Relaxed structures: R-3c LaAlO3(10-14) on R3c BiFeO3(11-20)

1 cell of LaAlO3(10-14) on 1 of BiFeO3(11-20), with [1-210] along [1-10-1]; the film is strained by +4.7% and +4.0% in the plane and −1.8% along its normal. The learned potential PET-MAD placed the film on the substrate, for up to three pairs of terminations. DFT then relaxed up to 6 Å on each side of the interface, with the rest of the substrate held and the rest of the film rigid, and the same atoms of each slab alone.

The interface (14 Al, 14 Bi, 14 Fe, 14 La and 84 O atoms), relaxed in r2SCAN+rVV10:
140
Lattice="5.5861 0 0 0.056 7.88 0 0 0 50.4" pbc="T T F"
O 1.236 6.651 6.533
O 1.953 2.045 6.888
Bi 2.511 0.028 7.532
O 0.556 4.12 7.535
Bi 2.807 3.88 7.787
Fe 0.474 5.918 8.025
Fe 0.45 2.299 8.149
O 0.591 0.458 8.459
O 2.131 5.901 9.032
O 4.46 2.699 9.129
O 1.821 2.822 9.455
O 4.902 6.094 9.47
O 3.373 0.312 10.293
Fe 3.128 6.19 10.616
Bi 0.006 0.077 10.675
Fe 3.163 2.195 10.655
Bi 5.613 4.102 10.755
O 3.432 4.306 11.073
O 4.884 2.174 11.778
O 1.757 6.551 11.94
O 4.549 6.59 12.14
O 2.11 2.106 12.286
O 0.609 4.245 13.027
Bi 2.832 0.027 13.411
Fe 0.333 2.194 13.411
Bi 2.86 3.967 13.411
Fe 0.361 6.134 13.411
O 0.581 0.304 13.794
O 2.138 6.046 14.535
O 4.521 2.65 14.682
O 1.728 2.65 14.919
O 4.931 6.046 15.065
O 3.374 0.304 15.806
Bi 0.039 0.027 16.19
Fe 3.126 2.194 16.19
Bi 0.067 3.967 16.19
Fe 3.154 6.134 16.19
O 3.402 4.245 16.573
O 4.903 2.106 17.314
O 1.756 6.59 17.461
O 4.549 6.59 17.698
O 2.11 2.106 17.845
O 0.609 4.245 18.585
Bi 2.832 0.027 18.969
Fe 0.333 2.194 18.969
Bi 2.86 3.967 18.969
Fe 0.361 6.134 18.969
O 0.581 0.304 19.352
O 2.138 6.046 20.093
O 4.531 2.675 20.235
O 1.727 2.655 20.463
O 4.933 6.019 20.611
O 3.387 0.295 21.338
Bi 0.032 0.006 21.729
Fe 3.111 2.183 21.745
Bi 0.043 3.955 21.727
Fe 3.147 6.106 21.749
O 3.411 4.222 22.119
O 4.893 2.086 22.825
O 1.762 6.535 23.028
O 4.547 6.57 23.202
O 2.087 2.101 23.374
O 0.545 4.198 24.303
Fe 0.279 2.162 24.485
Fe 0.317 6.129 24.488
Bi 2.857 3.863 24.567
Bi 2.881 7.841 24.556
O 0.614 0.275 24.825
O 4.4 2.331 25.746
O 2.09 6.028 25.694
O 1.721 2.55 26.017
O 4.787 6.152 26.081
O 2.974 0.267 27.118
La 0.31 0.189 27.233
Al 3.156 2.224 27.209
La 0.285 4.175 27.199
Al 3.198 6.12 27.204
O 3.35 4.212 27.381
O 1.588 6.099 28.336
O 4.69 2.051 28.362
O 1.883 2.272 28.636
O 4.414 6.358 28.65
La 3.09 0.257 29.814
Al 0.338 2.207 29.812
O 0.169 4.19 29.766
La 3.131 4.174 29.829
Al 0.36 6.169 29.819
O 0.513 0.253 29.868
O 4.365 2.108 30.985
O 1.904 6.028 30.985
O 1.579 2.37 31.254
O 4.705 6.272 31.261
La 0.326 0.257 32.434
O 2.913 0.256 32.436
Al 3.122 2.228 32.436
La 0.333 4.2 32.437
O 3.329 4.199 32.435
Al 3.149 6.168 32.436
O 4.654 2.106 33.622
O 1.613 6.043 33.622
O 1.865 2.358 33.871
O 4.409 6.295 33.872
O 0.508 0.266 35.055
La 3.099 0.268 35.057
Al 0.328 2.236 35.056
O 0.148 4.203 35.057
La 3.147 4.204 35.054
Al 0.357 6.175 35.056
O 4.378 2.11 36.242
O 1.889 6.053 36.243
O 1.587 2.362 36.492
O 4.686 6.306 36.491
La 0.326 0.272 37.675
O 2.913 0.271 37.677
Al 3.122 2.243 37.676
La 0.334 4.215 37.677
O 3.329 4.214 37.676
Al 3.149 6.183 37.676
O 4.729 2.13 38.788
O 1.728 6.049 38.983
O 4.526 6.309 38.985
O 1.903 2.38 39.166
La 3.056 0.243 40.256
O 0.542 0.287 40.292
Al 0.329 2.245 40.301
O 0.179 4.209 40.335
La 3.088 4.257 40.32
Al 0.342 6.188 40.308
O 4.34 2.083 41.323
O 4.496 6.372 41.451
O 1.705 6.086 41.776
O 1.569 2.351 41.941
Al 3.258 2.188 42.78
O 3.297 4.239 42.782
Al 3.332 6.243 42.82
O 2.917 0.261 42.901
La 0.173 0.277 42.955
La 0.102 4.213 43.035
O 4.721 2.192 43.873
O 4.788 6.228 43.952

The strained slab of R-3c LaAlO3(10-14) alone (14 Al, 14 La and 42 O atoms), relaxed in r2SCAN+rVV10:
70
Lattice="5.5861 0 0 0.056 7.88 0 0 0 32" pbc="T T F"
O 4.756 2.15 7.106
O 4.77 6.194 7.19
La 0.125 4.166 8.014
La 0.199 0.234 8.089
O 2.905 0.244 8.148
Al 3.307 2.155 8.227
O 3.288 4.167 8.249
Al 3.302 6.204 8.268
O 1.6 6.033 9.129
O 1.668 2.322 9.244
O 4.454 2.022 9.6
O 4.371 6.31 9.729
O 0.545 0.234 10.746
Al 0.305 2.206 10.745
La 3.084 4.149 10.726
O 0.169 4.182 10.711
Al 0.362 6.151 10.746
La 3.069 0.268 10.803
O 1.924 6.015 11.888
O 4.492 2.071 12.064
O 1.702 2.35 12.061
O 4.755 6.276 12.255
La 0.327 0.244 13.378
O 2.914 0.243 13.38
Al 3.123 2.215 13.379
La 0.335 4.187 13.38
O 3.33 4.186 13.379
Al 3.151 6.155 13.379
O 4.655 2.093 14.566
O 1.615 6.03 14.566
O 1.866 2.346 14.815
O 4.41 6.282 14.816
O 0.51 0.254 15.999
La 3.1 0.255 16.001
Al 0.33 2.223 16
O 0.149 4.19 16
La 3.148 4.191 15.998
Al 0.358 6.162 16
O 4.38 2.098 17.186
O 1.89 6.041 17.186
O 1.589 2.35 17.436
O 4.688 6.293 17.435
La 0.327 0.259 18.619
O 2.915 0.258 18.621
Al 3.123 2.23 18.62
La 0.335 4.202 18.621
O 3.331 4.201 18.619
Al 3.151 6.17 18.62
O 4.73 2.118 19.732
O 1.729 6.036 19.926
O 4.528 6.297 19.928
O 1.905 2.368 20.11
La 3.057 0.231 21.2
O 0.543 0.274 21.235
Al 0.331 2.232 21.244
O 0.181 4.196 21.279
La 3.09 4.244 21.264
Al 0.344 6.175 21.252
O 4.341 2.071 22.267
O 4.497 6.36 22.395
O 1.706 6.073 22.72
O 1.571 2.338 22.885
Al 3.26 2.175 23.724
O 3.298 4.226 23.726
O 2.919 0.248 23.844
Al 3.334 6.231 23.764
La 0.175 0.264 23.899
La 0.103 4.2 23.979
O 4.722 2.179 24.817
O 4.789 6.215 24.896

The interface (14 Al, 14 Bi, 14 Fe, 14 La and 84 O atoms), relaxed in r2SCAN+rVV10:
140
Lattice="5.5861 0 0 0.056 7.88 0 0 0 50.4" pbc="T T F"
O 4.912 6.392 6.604
O 4.063 2.025 6.774
O 0.681 3.94 7.248
Bi 3.659 0.005 7.488
Bi 2.898 3.822 7.72
Fe 0.043 2.312 7.916
Fe 0.363 5.732 7.92
O 0.051 0.487 8.26
O 2.006 5.811 8.851
O 1.801 2.571 9.136
O 4.423 2.894 9.251
O 4.821 5.988 9.465
O 3.378 0.286 10.146
Fe 3.067 2.179 10.544
Fe 3.048 6.154 10.478
Bi 5.575 0.065 10.587
Bi 5.564 4.093 10.72
O 3.353 4.306 11.046
O 4.871 2.115 11.729
O 1.758 6.572 11.845
O 4.549 6.59 12.072
O 2.11 2.106 12.219
O 0.609 4.245 12.959
Bi 2.832 0.027 13.343
Fe 0.333 2.194 13.343
Bi 2.86 3.967 13.343
Fe 0.361 6.134 13.343
O 0.581 0.304 13.727
O 2.138 6.046 14.467
O 4.521 2.65 14.614
O 1.728 2.65 14.851
O 4.931 6.046 14.998
O 3.374 0.304 15.738
Bi 0.039 0.027 16.122
Fe 3.126 2.194 16.122
Bi 0.067 3.967 16.122
Fe 3.154 6.134 16.122
O 3.402 4.245 16.506
O 4.903 2.106 17.246
O 1.756 6.59 17.393
O 4.549 6.59 17.63
O 2.11 2.106 17.777
O 0.609 4.245 18.517
Bi 2.832 0.027 18.901
Fe 0.333 2.194 18.901
Bi 2.86 3.967 18.901
Fe 0.361 6.134 18.901
O 0.581 0.304 19.285
O 2.138 6.046 20.025
O 4.532 2.678 20.17
O 1.728 2.658 20.394
O 4.933 6.017 20.546
O 3.384 0.294 21.274
Bi 0.03 0.002 21.667
Fe 3.113 2.184 21.677
Bi 0.047 3.951 21.662
Fe 3.146 6.101 21.681
O 3.414 4.221 22.06
O 4.891 2.09 22.758
O 1.755 6.537 22.953
O 4.538 6.568 23.141
O 2.081 2.106 23.298
O 0.56 4.195 24.257
Fe 0.28 2.16 24.418
Fe 0.314 6.122 24.429
Bi 2.866 3.849 24.51
Bi 2.876 7.841 24.469
O 0.585 0.269 24.747
O 2.096 6.079 25.621
O 4.401 2.384 25.673
O 1.713 2.472 25.945
O 4.801 6.083 26.024
O 3.166 0.253 27.053
Al 3.166 2.213 27.141
La 0.321 4.171 27.131
Al 3.204 6.116 27.132
La 0.291 0.207 27.16
O 3.183 4.197 27.297
O 4.723 2.184 28.278
O 1.589 6.233 28.258
O 1.903 2.099 28.567
O 4.403 6.189 28.599
La 3.132 0.249 29.74
Al 0.359 2.188 29.744
O 0.472 4.172 29.691
Al 0.375 6.154 29.746
O 0.229 0.23 29.8
La 3.142 4.193 29.756
O 4.384 2.312 30.908
O 1.945 6.227 30.9
O 1.593 2.115 31.188
O 4.733 6.013 31.197
La 0.326 0.228 32.362
O 3.325 0.229 32.364
Al 3.144 2.196 32.363
La 0.374 4.164 32.364
O 2.965 4.165 32.362
Al 3.172 6.137 32.363
O 4.68 2.321 33.55
O 1.64 6.258 33.55
O 1.885 2.069 33.8
O 4.429 6.006 33.799
O 0.143 0.218 34.983
La 3.139 0.217 34.985
Al 0.351 2.189 34.984
O 0.559 4.161 34.984
La 3.147 4.16 34.982
Al 0.379 6.129 34.984
O 4.405 2.311 36.17
O 1.915 6.254 36.17
O 1.608 2.058 36.419
O 4.706 6.002 36.42
La 0.326 0.213 37.603
O 3.325 0.214 37.605
Al 3.144 2.181 37.604
La 0.374 4.149 37.605
O 2.965 4.15 37.603
Al 3.172 6.122 37.604
O 1.565 6.234 38.716
O 1.767 2.055 38.912
O 4.566 2.315 38.91
O 4.391 5.984 39.094
O 0.109 0.197 40.219
La 3.182 0.241 40.184
Al 0.365 2.177 40.235
La 3.205 4.107 40.247
Al 0.378 6.119 40.228
O 0.528 4.155 40.263
O 1.954 6.281 41.251
O 1.798 1.992 41.379
O 4.589 2.279 41.704
O 4.724 6.013 41.869
Al 2.961 2.121 42.748
O 2.997 4.125 42.71
Al 3.035 6.176 42.708
O 3.32 0.223 42.828
La 0.478 0.208 42.883
La 0.606 4.151 42.963
O 1.573 6.172 43.8
O 1.506 2.136 43.88

The interface (14 Al, 14 Bi, 14 Fe, 14 La and 84 O atoms), relaxed in r2SCAN+rVV10:
140
Lattice="5.5861 0 0 0.056 7.88 0 0 0 50.4" pbc="T T F"
O 1.522 2.334 6.671
O 3.666 6.381 6.83
O 0.535 4.787 7.146
Bi 2.455 4.112 7.518
Fe 5.257 6.23 7.732
Bi 2.62 0.006 7.96
O 0.269 0.144 7.951
Fe 0.297 2.053 7.958
O 4.515 2.692 8.996
O 2.014 6.145 9.095
O 1.663 2.656 9.321
O 4.798 6.052 9.56
O 3.372 0.372 10.197
Fe 3.112 2.246 10.548
Bi 0.065 3.957 10.576
Fe 3.115 6.069 10.603
Bi 0.062 7.845 10.615
O 3.373 4.194 10.965
O 4.91 2.113 11.696
O 1.757 6.564 11.897
O 4.549 6.59 12.079
O 2.11 2.106 12.226
O 0.609 4.245 12.966
Bi 2.832 0.027 13.35
Fe 0.333 2.194 13.35
Bi 2.86 3.967 13.35
Fe 0.361 6.134 13.35
O 0.581 0.304 13.734
O 2.138 6.046 14.474
O 4.521 2.65 14.621
O 1.728 2.65 14.858
O 4.931 6.046 15.005
O 3.374 0.304 15.745
Bi 0.039 0.027 16.129
Fe 3.126 2.194 16.129
Bi 0.067 3.967 16.129
Fe 3.154 6.134 16.129
O 3.402 4.245 16.513
O 4.903 2.106 17.253
O 1.756 6.59 17.4
O 4.549 6.59 17.637
O 2.11 2.106 17.784
O 0.609 4.245 18.524
Bi 2.832 0.027 18.908
Fe 0.333 2.194 18.908
Bi 2.86 3.967 18.908
Fe 0.361 6.134 18.908
O 0.581 0.304 19.292
O 2.138 6.046 20.032
O 4.531 2.674 20.175
O 1.728 2.654 20.402
O 4.933 6.018 20.551
O 3.387 0.294 21.279
Bi 0.032 0.005 21.669
Fe 3.112 2.182 21.685
Bi 0.043 3.954 21.667
Fe 3.147 6.106 21.689
O 3.412 4.221 22.059
O 4.895 2.086 22.764
O 1.762 6.534 22.967
O 4.547 6.57 23.141
O 2.088 2.1 23.314
O 0.545 4.198 24.244
Fe 0.28 2.161 24.424
Fe 0.318 6.128 24.428
Bi 2.858 3.863 24.506
Bi 2.882 7.84 24.496
O 0.615 0.275 24.764
O 2.091 6.028 25.633
O 4.401 2.33 25.685
O 1.722 2.548 25.956
O 4.788 6.151 26.021
O 2.976 0.267 27.056
Al 3.158 2.224 27.148
La 0.287 4.174 27.138
Al 3.2 6.119 27.144
La 0.311 0.188 27.172
O 3.351 4.211 27.319
O 4.692 2.051 28.3
O 1.589 6.098 28.275
O 1.885 2.271 28.575
O 4.416 6.356 28.59
O 0.171 4.189 29.706
O 0.514 0.253 29.807
La 3.092 0.256 29.753
Al 0.34 2.206 29.751
La 3.133 4.173 29.768
Al 0.362 6.169 29.759
O 4.367 2.107 30.924
O 1.907 6.027 30.922
O 1.581 2.369 31.193
O 4.708 6.271 31.202
La 0.328 0.256 32.373
O 2.915 0.255 32.375
Al 3.124 2.227 32.375
La 0.336 4.199 32.376
O 3.331 4.198 32.374
Al 3.152 6.167 32.375
O 4.656 2.105 33.561
O 1.616 6.042 33.561
O 1.867 2.358 33.81
O 4.411 6.294 33.811
O 0.51 0.265 34.994
La 3.101 0.267 34.996
Al 0.331 2.235 34.995
O 0.15 4.202 34.996
La 3.149 4.203 34.994
Al 0.359 6.174 34.995
O 4.381 2.109 36.181
O 1.891 6.053 36.182
O 1.59 2.362 36.431
O 4.688 6.305 36.431
La 0.328 0.271 37.614
O 2.916 0.27 37.616
Al 3.124 2.242 37.616
La 0.336 4.214 37.617
O 3.332 4.213 37.615
Al 3.152 6.182 37.616
O 4.726 2.142 38.731
O 1.546 6.078 38.728
O 1.903 2.351 39.111
O 4.378 6.287 39.108
La 3.091 0.275 40.236
Al 0.33 2.247 40.236
La 3.163 4.215 40.229
Al 0.362 6.186 40.238
O 0.471 0.287 40.265
O 0.198 4.219 40.267
O 4.343 2.161 41.246
O 1.937 6.101 41.241
O 1.593 2.353 41.884
O 4.699 6.289 41.864
Al 2.925 6.178 42.748
O 2.976 0.29 42.801
Al 3.356 2.242 42.752
O 3.286 4.243 42.799
La 0.368 0.305 42.922
La 0.3 4.249 42.923
O 4.829 2.195 43.814
O 1.443 6.141 43.803

The strained slab of R-3c LaAlO3(10-14) alone (14 Al, 14 La and 42 O atoms), relaxed in r2SCAN+rVV10:
70
Lattice="5.5861 0 0 0.056 7.88 0 0 0 30.72" pbc="T T F"
O 1.421 2.243 6.543
O 4.866 6.179 6.548
La 0.355 0.215 7.418
La 0.314 4.157 7.419
O 3 0.216 7.548
O 3.242 4.167 7.544
Al 2.894 2.21 7.597
Al 3.387 6.154 7.599
O 4.666 2.123 8.465
O 1.603 6.066 8.48
O 1.917 2.278 9.107
O 4.362 6.215 9.11
O 0.452 0.237 10.072
La 3.094 0.233 10.123
Al 0.336 2.207 10.111
O 0.209 4.17 10.077
La 3.159 4.173 10.115
Al 0.359 6.148 10.107
O 4.344 2.108 11.234
O 1.933 6.052 11.235
O 1.523 2.309 11.617
O 4.761 6.256 11.617
La 0.33 0.243 12.735
O 2.918 0.242 12.738
Al 3.126 2.214 12.737
La 0.338 4.186 12.738
O 3.334 4.185 12.736
Al 3.154 6.154 12.737
O 4.658 2.092 13.924
O 1.618 6.029 13.923
O 1.869 2.345 14.172
O 4.413 6.281 14.173
O 0.513 0.253 15.357
La 3.103 0.254 15.358
Al 0.333 2.222 15.357
O 0.152 4.189 15.358
La 3.151 4.19 15.356
Al 0.361 6.161 15.357
O 4.383 2.097 16.544
O 1.893 6.04 16.544
O 1.592 2.349 16.794
O 4.691 6.292 16.793
La 0.33 0.258 17.976
O 2.918 0.257 17.979
Al 3.126 2.229 17.978
La 0.338 4.201 17.979
O 3.334 4.2 17.977
Al 3.154 6.169 17.978
O 4.728 2.129 19.093
O 1.548 6.065 19.091
O 1.905 2.338 19.473
O 4.381 6.275 19.471
O 0.473 0.274 20.627
La 3.094 0.263 20.599
Al 0.332 2.234 20.599
O 0.2 4.206 20.629
La 3.165 4.203 20.591
Al 0.364 6.173 20.601
O 4.345 2.148 21.608
O 1.939 6.089 21.603
O 1.595 2.34 22.246
O 4.701 6.276 22.227
Al 3.358 2.23 23.114
Al 2.927 6.165 23.111
O 2.978 0.277 23.163
O 3.289 4.23 23.161
La 0.371 0.292 23.285
La 0.302 4.236 23.286
O 4.831 2.183 24.177
O 1.445 6.128 24.166
